Relaxed structures from a DFT study of interstitial O near the interface of amorphous Al2O3 on amorphous InGaZnO4

They can include metastable forms and reference structures, such as a clean host or a free molecule. Learned potentials proposed many of the starting structures, and made any amorphous part.

A periodic cell (Al52Ga20In20O159Zn20, charge +1, net moment 1 μB), relaxed in r2SCAN:
271
Lattice="11 0 0 0 11 0 0 0 25.6374" pbc="T T T"
O 7.578 9.479 0.223
Ga 8.31 3.744 0.31
O 0.286 9.918 0.251
In 2.584 3.931 0.492
Zn 6.966 0.253 0.691
Zn 3.575 0.513 0.679
O 5.719 7.181 0.68
In 9.413 9.082 1.04
Ga 5.697 5.289 1.084
O 8.983 5.305 1.121
In 3.584 7.498 1.077
O 1.398 7.715 1.14
O 5.856 3.219 1.182
In 10.955 6.14 1.168
O 3.842 5.37 1.333
O 3.112 2.18 1.647
O 9.089 2.636 1.601
Zn 10.984 2.892 1.638
O 3.337 9.801 1.61
O 0.424 0.972 1.753
Zn 1.461 9.631 1.852
O 0.937 4.459 2.175
O 5.8 0.262 2.354
O 8.768 10.604 2.444
O 9.613 7.537 2.53
Ga 5.739 2.098 2.566
O 6.378 5.533 2.885
Zn 8.434 5.804 2.963
Ga 10.344 0.302 3.06
O 4.276 7.679 3.097
Ga 2.805 1.992 3.431
Zn 8.777 2.868 3.471
O 0.363 9.722 3.492
In 4.241 9.861 3.506
O 1.019 6.708 3.69
O 7.107 2.068 3.821
O 4.552 2.668 3.898
Zn 4.95 4.676 3.97
Ga 1.331 4.864 3.954
Ga 10.702 7.972 3.961
In 7.33 10.901 4.098
O 2.878 0.344 4.194
Zn 2.834 7.109 4.247
O 9.318 4.5 4.279
In 5.998 7.3 4.295
O 1.612 2.987 4.361
O 10.059 1.448 4.475
O 5.99 9.368 4.49
O 3.175 5.181 4.588
O 7.892 6.856 4.997
Zn 1.548 10.165 5.036
O 2.91 8.815 5.12
Ga 5.652 2.396 5.498
Zn 0.006 2.982 5.534
O 6.122 4.2 5.549
O 8.696 10.033 5.465
O 0.777 4.884 5.844
O 10.6 8.101 5.761
O 6.544 0.878 5.941
In 8.217 4.951 5.964
O 5.029 6.81 6.144
In 9.692 0.528 6.438
In 2.708 4.018 6.385
O 4.075 2.28 6.593
In 8.615 8.204 6.565
Zn 0.249 6.511 6.717
O 0.764 10.752 6.725
In 3.802 8.246 6.929
O 9.595 2.646 6.95
Zn 2.686 0.884 7.055
O 1.424 2.49 7.165
O 4.09 10.327 7.322
Zn 5.586 5.362 7.369
O 9.365 6.276 7.387
O 1.677 7.722 7.58
In 6.289 10.761 7.623
O 7.36 4.444 7.819
O 6.986 8.766 7.785
Ga 0.769 9.319 7.923
O 3.965 4.444 8.021
O 8.373 0.431 8.122
In 7.958 2.552 8.508
Ga 4.329 2.649 8.561
In 0.015 3.001 8.585
O 10.046 9.103 8.613
O 5.995 1.824 8.69
O 1.658 5.27 8.668
Zn 8.496 5.527 9.021
O 3.306 1.105 9.121
O 4.061 8.23 9.096
Ga 3.783 10.147 9.221
O 5.799 6.072 9.288
O 1.875 9.808 9.369
Zn 2.201 7.424 9.514
O 10.884 1.209 9.582
O 9.357 3.804 9.633
O 1.294 4.425 9.635
In 6.231 8.098 9.635
O 5.638 10.283 9.776
In 9.334 10.944 9.945
Zn 1.605 0.619 10.043
Ga 9.88 7.988 10.128
O 8.246 7.096 10.193
O 4.298 3.4 10.364
Ga 4.589 5.225 10.358
O 0.4 7.067 10.416
Zn 6.208 1.047 10.529
O 8.068 1.515 10.585
O 3.034 6.257 10.925
O 9.746 9.443 11.311
In 1.016 5.529 11.638
O 2.078 1.465 11.666
Ga 3.659 2.318 11.726
In 9.196 2.911 11.718
O 3.391 9.308 11.865
O 5.368 5.876 11.991
Zn 7.51 6.354 11.969
Ga 4.209 7.49 11.988
O 5.905 8.418 11.964
O 5.161 1.192 12.14
O 0.021 3.804 12.228
O 8.21 4.65 12.381
Zn 5.017 10.263 12.451
O 10.109 1.218 12.797
Ga 0.937 1.256 13.09
Ga 9.826 8.986 13.111
O 4.014 3.245 13.21
O 8.335 7.822 13.16
O 0.561 8.228 13.43
Ga 2.284 9.088 13.35
O 7.624 2.329 13.643
Zn 4.376 5.086 13.55
O 3.325 7.248 13.555
Ga 5.71 2.429 13.725
O 0.846 5.59 13.725
Ga 6.739 8.454 13.793
O 1.553 10.741 13.914
O 6.25 10.216 14.025
Al 0.162 4.001 14.097
Al 7.882 4.196 14.064
O 1.153 2.569 14.301
O 6.073 4.223 14.32
O 9.547 10.024 14.574
Al 0.695 6.992 14.744
In 9.206 1.198 14.753
O 9.511 3.714 14.797
O 7.722 5.729 15.044
O 3.155 9.226 15.071
O 5.79 7.614 15.197
O 5.32 1.564 15.358
Al 3.731 7.517 15.387
O 4.189 5.723 15.46
Al 6.167 0.015 15.61
Al 5.98 5.553 15.704
O 10.249 7.286 15.678
Al 2.01 10.448 15.677
O 2.036 6.822 15.824
O 3.105 3.444 15.941
Al 9.875 9.054 16.045
Al 1.466 2.538 16.095
O 0.692 4.293 16.067
O 7.809 0.389 16.17
Al 2.51 5.087 16.157
Al 8.679 6.585 16.238
O 2.308 1.017 16.311
O 10.599 1.891 16.438
O 8.231 8.376 16.378
O 0.523 9.688 16.379
Al 4.625 2.802 16.504
Al 9.893 3.578 16.687
O 5.555 9.803 16.747
O 5.799 4.113 16.895
Al 6.537 8.251 16.903
O 8.148 2.81 17.238
O 9.016 5.128 17.235
O 6.82 6.42 17.314
O 4.043 7.702 17.323
Al 7.357 4.312 17.67
O 2.775 10.168 17.68
Al 7.929 1.155 17.77
O 2.554 5.238 17.917
Al 4.26 9.355 17.866
O 4.331 1.915 17.969
O 1.581 2.594 18.077
Al 1.027 9.593 18.098
Al 2.666 1.06 18.169
Al 2.797 6.909 18.36
O 10.376 3.514 18.524
O 1.427 7.965 18.587
O 10.247 9.113 18.584
O 6.526 0.54 18.658
O 9.367 0.806 18.733
Al 10.932 1.796 18.66
Al 1.2 4.313 18.695
O 6.74 8.52 18.697
O 0.927 0.222 18.839
O 0.166 5.759 18.929
Al 7.243 6.815 19.135
Al 9.505 5.06 19.227
O 8.985 6.862 19.298
Al 10.746 7.455 19.292
O 7.527 4.752 19.363
Al 5.154 1.517 19.507
O 4.583 9.371 19.653
Al 9.515 10.311 19.667
Al 6.416 9.982 19.805
O 3.362 0.891 19.922
O 3.504 6.758 19.975
O 5.993 6.404 20.338
O 1.921 4.245 20.383
O 0.479 1.927 20.463
O 6.025 2.816 20.468
O 8.029 10.174 20.517
Al 1.012 0.214 20.736
Al 6.197 4.64 20.794
Al 4.885 7.775 20.756
O 5.612 0.364 20.901
O 2.089 9.764 20.866
O 9.803 4.729 20.958
O 0.13 7.492 21.027
Al 3.78 10.47 20.974
Al 2.989 5.488 21.081
O 10.473 10.397 21.1
Al 1.328 3.001 21.505
O 6.239 8.785 21.471
O 4.421 4.59 21.652
Al 6.632 1.674 21.832
Al 0.088 5.795 21.83
Al 1.69 8.185 21.789
O 3.65 8.269 22.02
Al 7.627 9.625 22.149
O 1.859 6.296 22.174
O 8.297 2.351 22.259
O 7.22 4.866 22.315
Al 8.905 4.205 22.402
O 2.725 2.466 22.522
O 1.033 0.486 22.551
O 0.459 3.982 22.655
O 3.9 10.942 22.778
Al 4.176 3.381 22.926
Al 10.638 10.254 22.884
O 7.028 0.111 23.029
O 9.091 9.082 23.005
O 5.64 2.405 23.141
O 9.815 5.941 23.11
Al 2.503 0.864 23.326
O 0.794 8.872 23.291
O 5.051 6.449 23.627
Al 4.166 7.917 23.647
Al 6.602 5.76 23.723
Al 9.298 7.465 23.771
Al 5.384 10.832 23.755
Al 8.721 1.718 23.878
O 10.024 0.539 24.201
O 9.334 3.543 24.223
O 7.603 7.163 24.213
Al 0.117 3.944 24.345
O 5.378 9.127 24.266
O 4.083 3.483 24.695
O 2.846 8.047 24.777
O 2.168 0.531 24.983
Al 5.732 2.645 25.029
Al 1.062 8.398 25.022
O 6.709 4.606 25.111
O 5.22 0.811 25.244
O 7.52 1.954 25.189
O 1.013 5.159 25.226
O 10.284 7.663 25.239
Al 6.567 8.213 25.213
O 0.616 2.585 25.358
Al 0.463 0.748 25.51

A periodic cell (Al52Ga20In20O159Zn20), relaxed in r2SCAN:
271
Lattice="11 0 0 0 11 0 0 0 25.6374" pbc="T T T"
O 7.601 9.477 0.25
Ga 8.319 3.738 0.327
O 0.307 9.918 0.258
In 2.595 3.95 0.505
Zn 6.946 0.243 0.689
Zn 3.577 0.543 0.694
O 5.739 7.18 0.675
Ga 5.72 5.295 1.091
O 8.998 5.316 1.092
In 3.61 7.513 1.089
O 1.423 7.717 1.139
In 9.441 9.097 1.085
O 5.881 3.219 1.194
In 10.975 6.14 1.163
O 3.866 5.383 1.333
O 3.109 2.207 1.648
O 9.094 2.654 1.632
O 3.382 9.807 1.598
Zn -0.001 2.892 1.653
O 0.423 0.971 1.766
Zn 1.507 9.643 1.848
O 0.949 4.471 2.183
O 5.847 0.287 2.357
O 9.681 7.522 2.54
O 8.839 10.574 2.537
Ga 5.842 2.11 2.598
O 6.431 5.549 2.877
Zn 8.48 5.791 2.95
Ga 10.412 0.301 3.14
O 4.352 7.704 3.096
Ga 2.879 2.026 3.444
Zn 8.89 2.85 3.541
O 0.446 9.717 3.5
In 4.334 9.887 3.486
O 1.121 6.717 3.703
O 7.189 2.075 3.864
O 4.63 2.683 3.906
Zn 5.02 4.696 3.98
Ga 1.371 4.873 3.971
Ga 10.787 7.961 3.963
O 2.954 0.36 4.157
In 7.449 10.933 4.219
O 9.374 4.544 4.261
Zn 2.937 7.12 4.295
In 6.087 7.334 4.299
O 1.66 3.005 4.36
O 10.129 1.454 4.545
O 6.085 9.402 4.476
O 3.237 5.181 4.575
O 7.965 6.905 5.037
Zn 1.649 10.178 5.024
O 3.019 8.842 5.132
Ga 5.728 2.426 5.534
Zn 0.133 2.928 5.64
O 6.186 4.237 5.55
O 8.812 10.114 5.607
O 10.691 8.109 5.753
O 0.861 4.904 5.891
O 6.616 0.919 6.014
In 8.317 4.991 5.974
O 5.063 6.819 6.101
In 2.804 4.063 6.387
O 4.141 2.355 6.603
In 8.725 8.253 6.638
In 9.829 0.541 6.683
Zn 0.317 6.536 6.735
O 0.906 10.753 6.721
In 3.938 8.311 6.944
O 9.716 2.661 7.049
Zn 2.746 0.921 7.084
O 1.51 2.55 7.175
Zn 5.665 5.379 7.325
O 4.168 10.404 7.343
O 9.438 6.276 7.397
O 1.795 7.673 7.591
In 6.389 10.835 7.737
O 7.441 4.427 7.797
O 7.03 8.811 7.791
Ga 0.852 9.283 7.869
O 3.997 4.526 8.085
O 8.438 0.437 8.312
O 10.122 8.979 8.448
In 8.05 2.573 8.553
Ga 4.356 2.711 8.582
O 6.021 1.924 8.693
In 0.202 3.081 8.732
Zn 8.524 5.526 9.019
O 3.298 1.175 9.105
O 4.205 8.316 9.065
O 5.933 6.122 9.196
Ga 3.862 10.202 9.247
O 10.969 1.073 9.293
O 1.939 9.76 9.36
Zn 2.235 7.575 9.554
In 6.322 8.151 9.646
O 9.462 3.858 9.688
O 5.677 10.404 9.844
O 1.556 4.033 10.009
Ga 9.914 7.965 10.001
Zn 1.633 0.571 10.052
Ga 4.633 5.314 10.18
O 8.284 7.075 10.199
In 9.4 0.169 10.293
O 0.404 6.963 10.283
O 4.381 3.467 10.453
Zn 6.033 1.297 10.579
O 7.947 1.691 10.609
O 3.181 6.396 10.726
Ga 2.7 3.135 11.167
O 9.681 9.342 11.228
In 0.802 5.375 11.545
O 2.161 1.486 11.667
In 9.166 2.925 11.745
O 3.41 9.36 11.763
O 5.443 5.909 11.908
Ga 4.239 7.509 11.883
Zn 7.533 6.319 11.964
O 5.923 8.464 11.958
O 10.113 0.918 12.237
O 5.216 1.192 12.281
O 0.056 3.489 12.296
O 8.188 4.611 12.442
Zn 5.034 10.297 12.376
O 2.668 4.492 12.59
Ga 0.828 1.205 12.891
Ga 9.791 8.956 13.034
O 8.309 7.769 13.224
Ga 2.3 9.073 13.25
O 0.541 8.259 13.335
Zn 4.499 4.986 13.373
O 3.33 7.357 13.444
O 0.059 5.657 13.508
Ga 6.002 1.985 13.697
O 7.876 2.146 13.709
Ga 6.689 8.426 13.791
O 1.526 10.721 13.77
O 2.127 4.051 13.895
O 5.924 3.8 13.95
Al 0.149 3.932 14.093
Al 7.788 4.069 14.075
O 6.266 10.181 14.088
O 0.452 2.092 14.443
Al 0.545 6.938 14.544
O 9.535 10.019 14.512
In 9.401 1.155 14.865
O 9.415 3.733 14.894
O 7.464 5.583 15.045
O 3.032 9.19 15.076
O 5.73 7.591 15.229
O 4.157 5.643 15.277
Al 3.601 7.467 15.277
O 5.407 1.449 15.405
O 1.94 6.657 15.528
Al 1.862 10.423 15.527
O 10.2 7.282 15.614
Al 6.237 10.911 15.702
Al 5.83 5.698 15.85
O 0.665 4.155 15.947
Al 2.461 4.931 15.882
O 3.064 3.254 15.957
Al 8.65 6.504 16.044
Al 9.803 9.023 15.991
Al 1.346 2.417 16.144
O 7.89 0.293 16.253
O 2.198 0.908 16.312
O 8.169 8.277 16.31
O 0.427 9.7 16.358
Al 4.626 2.713 16.461
O 10.508 1.851 16.688
Al 9.794 3.561 16.711
O 5.749 4.096 16.784
O 5.527 9.733 16.801
Al 6.518 8.216 16.936
O 8.937 5.153 17.193
O 3.909 7.637 17.232
O 8.065 2.803 17.284
O 6.662 6.39 17.374
Al 7.284 4.328 17.641
O 2.458 5.201 17.715
Al 7.917 1.139 17.819
Al 4.176 9.273 17.844
O 2.734 10.145 17.78
O 4.312 1.858 17.952
O 1.55 2.557 18.082
Al 0.98 9.591 18.072
Al 2.631 1.007 18.171
Al 2.701 6.828 18.287
O 10.342 3.548 18.525
O 1.362 7.933 18.506
Al 1.192 4.295 18.646
O 10.2 9.107 18.602
O 6.497 0.504 18.662
Al 10.872 1.79 18.657
O 6.76 8.487 18.715
O 0.859 0.202 18.854
O 9.303 0.832 18.851
O 0.16 5.748 18.952
Al 9.488 5.054 19.242
Al 7.222 6.78 19.163
O 7.481 4.745 19.347
O 8.962 6.832 19.329
Al 10.713 7.45 19.283
Al 5.123 1.483 19.5
O 4.566 9.318 19.636
Al 9.491 10.301 19.7
Al 6.393 9.948 19.802
O 3.328 0.881 19.934
O 3.46 6.711 19.897
O 1.936 4.217 20.332
O 5.954 6.378 20.351
O 0.454 1.921 20.471
O 6.002 2.787 20.466
O 7.998 10.139 20.535
Al 0.986 0.202 20.736
Al 4.846 7.75 20.729
Al 6.167 4.614 20.8
O 5.576 0.331 20.896
O 2.069 9.743 20.869
O 9.774 4.712 20.971
Al 2.97 5.471 21.05
O 0.108 7.49 21.019
Al 3.759 10.45 20.961
O 10.452 10.382 21.126
Al 1.333 2.996 21.482
O 6.204 8.754 21.477
O 4.399 4.576 21.647
Al 6.613 1.643 21.834
Al 0.065 5.787 21.821
Al 1.666 8.168 21.785
O 3.625 8.21 22.006
O 1.838 6.274 22.141
Al 7.595 9.591 22.16
O 8.278 2.33 22.266
O 7.203 4.851 22.315
Al 8.88 4.179 22.408
O 2.72 2.454 22.519
O 1.024 0.467 22.558
O 0.473 3.98 22.64
O 3.88 10.909 22.779
Al 4.165 3.374 22.932
Al 10.626 10.242 22.901
O 6.997 0.09 23.02
O 9.071 9.074 23.021
O 5.629 2.396 23.14
O 9.817 5.939 23.12
Al 2.494 0.853 23.325
O 0.782 8.851 23.296
O 5.043 6.424 23.633
Al 4.172 7.899 23.638
Al 6.601 5.753 23.727
Al 9.304 7.461 23.789
Al 5.364 10.817 23.757
Al 8.728 1.718 23.886
O 10.02 0.529 24.213
O 9.337 3.535 24.211
O 7.604 7.157 24.213
Al 0.125 3.941 24.333
O 5.39 9.111 24.264
O 4.087 3.48 24.702
O 2.859 8.05 24.774
O 2.171 0.544 24.989
Al 5.737 2.645 25.035
Al 1.074 8.397 25.029
O 6.717 4.596 25.109
O 5.218 0.808 25.239
O 7.526 1.947 25.194
O 1.026 5.154 25.215
Al 6.589 8.217 25.222
O 10.289 7.671 25.256
O 0.599 2.584 25.361
Al 0.466 0.751 25.526

A periodic cell (Al52Ga20In20O159Zn20, charge +1, net moment 1 μB), relaxed in HSE06:
271
Lattice="11 0 0 0 11 0 0 0 25.6374" pbc="T T T"
O 7.589 9.48 0.228
Ga 8.312 3.769 0.303
O 0.274 9.93 0.253
In 2.601 3.972 0.47
Zn 6.933 0.247 0.654
Zn 3.557 0.555 0.661
O 5.71 7.213 0.653
Ga 5.701 5.329 1.065
O 8.989 5.343 1.084
In 10.956 6.158 1.144
In 3.585 7.526 1.069
O 1.399 7.726 1.13
In 9.414 9.091 1.057
O 5.866 3.244 1.172
O 3.85 5.405 1.297
O 3.075 2.232 1.612
O 9.084 2.697 1.618
Zn 10.992 2.915 1.618
O 3.344 9.825 1.579
O 0.405 0.987 1.741
Zn 1.468 9.65 1.841
O 0.906 4.508 2.189
O 5.825 0.304 2.327
O 9.647 7.558 2.545
O 8.801 10.591 2.484
Ga 5.804 2.124 2.558
O 6.378 5.589 2.865
Zn 8.444 5.819 2.928
Ga 10.366 0.317 3.078
O 4.27 7.717 3.084
Ga 2.835 2.038 3.4
Zn 8.82 2.878 3.508
O 0.399 9.747 3.503
In 4.277 9.897 3.45
O 7.136 2.076 3.844
O 1.046 6.751 3.756
O 4.585 2.692 3.858
Zn 4.963 4.699 3.951
Ga 1.339 4.902 3.956
Ga 10.728 8.011 3.983
O 2.912 0.369 4.098
In 7.367 10.915 4.122
O 1.649 3.023 4.349
O 9.269 4.558 4.275
Zn 2.866 7.154 4.292
In 6.001 7.343 4.278
O 6.019 9.393 4.402
O 10.092 1.465 4.491
O 3.189 5.209 4.568
O 7.867 6.928 5.037
Zn 1.622 10.236 5.013
O 2.969 8.873 5.154
Ga 5.687 2.409 5.461
O 6.121 4.224 5.527
O 8.718 10.069 5.505
Zn 0.074 2.953 5.604
O 10.611 8.14 5.793
O 6.481 0.846 5.917
O 0.802 4.883 5.863
In 8.184 5.02 5.947
O 5.038 6.89 6.127
In 2.736 4.011 6.322
In 9.742 0.528 6.488
O 4.108 2.314 6.564
In 8.608 8.246 6.598
Zn 0.217 6.499 6.689
O 0.789 10.729 6.71
O 9.684 2.591 7.026
In 3.834 8.317 6.956
O 1.438 2.502 7.132
Zn 2.672 0.949 7.162
Zn 5.584 5.429 7.349
O 9.344 6.302 7.371
O 4.043 10.435 7.409
O 1.712 7.637 7.58
In 6.277 10.834 7.672
O 7.375 4.43 7.784
O 6.99 8.844 7.837
Ga 0.745 9.224 7.793
O 3.929 4.527 7.949
O 8.354 0.422 8.121
Ga 4.446 2.771 8.438
In 8.04 2.559 8.499
O 6.049 1.875 8.624
O 10.062 9.029 8.566
In 0.138 2.955 8.719
Zn 8.524 5.488 9.002
O 4.133 8.298 9.072
O 3.247 1.321 9.212
O 5.838 6.111 9.26
O 1.896 9.692 9.298
Ga 3.791 10.184 9.285
O 10.844 1.035 9.475
Zn 2.202 7.513 9.534
O 9.393 3.774 9.636
In 6.246 8.124 9.649
O 5.59 10.41 9.837
O 1.573 3.82 9.919
In 9.224 10.902 9.95
Ga 9.927 7.901 10.069
Zn 1.348 0.215 10.238
O 8.271 7.061 10.191
O 4.481 3.422 10.293
Ga 4.623 5.266 10.325
O 0.396 6.869 10.286
Zn 6.054 1.294 10.545
O 8.017 1.499 10.59
Ga 2.794 2.608 10.671
O 3.104 6.34 10.805
O 9.777 9.373 11.248
In 1.025 5.247 11.444
O 2.038 1.232 11.635
In 9.121 2.809 11.777
O 3.363 9.35 11.833
Zn 7.56 6.289 11.947
Ga 4.179 7.524 11.939
O 5.875 8.464 11.936
O 5.388 5.922 11.975
O 2.709 3.847 12.205
O 5.233 1.23 12.252
O 10.865 3.71 12.265
O 8.101 4.548 12.402
Zn 5.024 10.33 12.377
O 10.126 1.082 12.803
Ga 0.945 1.236 13.098
Ga 9.819 8.925 13.056
O 8.297 7.78 13.157
O 3.431 3.618 13.25
O 0.583 8.247 13.354
Ga 2.309 9.127 13.36
O 3.364 7.331 13.544
Zn 4.604 5.176 13.586
O 0.822 5.548 13.563
Ga 5.927 2.089 13.688
O 7.809 2.204 13.746
Ga 6.695 8.445 13.763
O 1.534 10.734 13.97
O 5.954 3.874 14.088
Al 0.097 4.01 14.056
Al 7.788 4.096 14.083
O 6.252 10.195 14.056
O 1.092 2.568 14.295
O 9.528 9.918 14.549
Al 0.727 6.934 14.567
In 9.298 1.053 14.788
O 9.474 3.881 14.834
O 7.497 5.619 15.069
O 3.144 9.239 15.106
O 5.808 7.643 15.252
O 5.348 1.484 15.379
Al 3.689 7.534 15.38
O 4.203 5.741 15.452
O 10.249 7.196 15.486
O 2.011 6.78 15.72
Al 1.987 10.433 15.717
Al 6.189 10.949 15.659
O 3.11 3.434 15.901
Al 5.9 5.737 15.945
Al 9.907 8.937 15.974
Al 1.44 2.544 16.075
O 0.696 4.29 16.058
Al 2.476 5.071 16.125
Al 8.712 6.481 16.053
O 7.837 0.31 16.207
O 2.265 1.019 16.32
O 10.558 1.899 16.387
Al 4.643 2.79 16.446
O 8.297 8.236 16.392
O 0.489 9.643 16.401
Al 9.863 3.585 16.659
O 5.802 4.124 16.843
O 5.57 9.768 16.804
Al 6.612 8.273 16.956
O 8.128 2.794 17.225
O 8.961 5.147 17.21
O 3.97 7.69 17.311
O 6.695 6.454 17.415
Al 7.349 4.288 17.667
O 2.748 10.167 17.674
Al 7.937 1.142 17.771
O 4.325 1.94 17.941
O 2.529 5.244 17.885
Al 4.225 9.332 17.86
O 1.553 2.602 18.066
Al 0.995 9.587 18.125
Al 2.655 1.074 18.155
Al 2.768 6.899 18.374
O 10.347 3.523 18.498
O 1.407 7.956 18.599
O 6.523 0.557 18.657
O 9.371 0.819 18.742
Al 10.925 1.812 18.686
Al 1.179 4.324 18.672
O 6.811 8.55 18.732
O 10.245 9.107 18.651
O 0.915 0.231 18.843
O 0.141 5.76 18.922
Al 9.489 5.062 19.244
Al 7.248 6.827 19.17
Al 10.726 7.452 19.323
O 7.516 4.739 19.358
O 8.978 6.843 19.362
Al 5.145 1.524 19.483
O 4.584 9.361 19.637
Al 9.507 10.327 19.685
Al 6.415 9.998 19.813
O 3.367 0.891 19.889
O 3.509 6.752 19.97
O 1.913 4.263 20.366
O 5.996 6.411 20.36
O 0.483 1.941 20.464
O 6.009 2.821 20.462
O 8.019 10.229 20.536
Al 1.003 0.22 20.737
Al 6.187 4.642 20.797
Al 4.885 7.783 20.759
O 5.593 0.372 20.89
O 2.084 9.774 20.861
O 9.809 4.713 20.968
O 0.134 7.484 21.045
Al 3.777 10.477 20.956
Al 2.986 5.495 21.081
O 10.466 10.415 21.111
Al 1.333 3.02 21.497
O 6.238 8.808 21.46
O 4.414 4.593 21.65
Al 6.625 1.681 21.82
Al 0.094 5.79 21.841
Al 1.687 8.192 21.794
O 3.646 8.282 22.011
O 1.867 6.304 22.174
Al 7.621 9.645 22.151
O 8.285 2.364 22.254
O 7.212 4.874 22.314
Al 8.891 4.213 22.403
O 1.024 0.499 22.544
O 2.725 2.472 22.509
O 0.484 4.003 22.654
O 3.887 10.954 22.761
Al 4.177 3.381 22.915
Al 10.632 10.268 22.888
O 7.018 0.129 23.02
O 9.085 9.095 22.999
O 5.635 2.405 23.132
O 9.815 5.95 23.109
Al 2.493 0.872 23.314
O 0.79 8.886 23.291
O 5.06 6.485 23.608
Al 4.166 7.945 23.641
Al 6.601 5.783 23.714
Al 5.373 10.861 23.731
Al 9.304 7.48 23.764
Al 8.714 1.736 23.869
O 10.012 0.551 24.19
O 9.331 3.557 24.206
O 7.606 7.183 24.196
O 5.383 9.158 24.249
Al 0.113 3.947 24.336
O 4.09 3.501 24.679
O 2.847 8.068 24.772
O 2.15 0.545 24.967
Al 5.735 2.664 25.02
Al 1.06 8.42 25.022
O 6.71 4.636 25.105
O 5.211 0.832 25.224
O 7.52 1.977 25.181
O 1.015 5.147 25.228
O 10.284 7.683 25.235
Al 6.57 8.234 25.19
O 0.588 2.588 25.344
Al 0.448 0.76 25.503
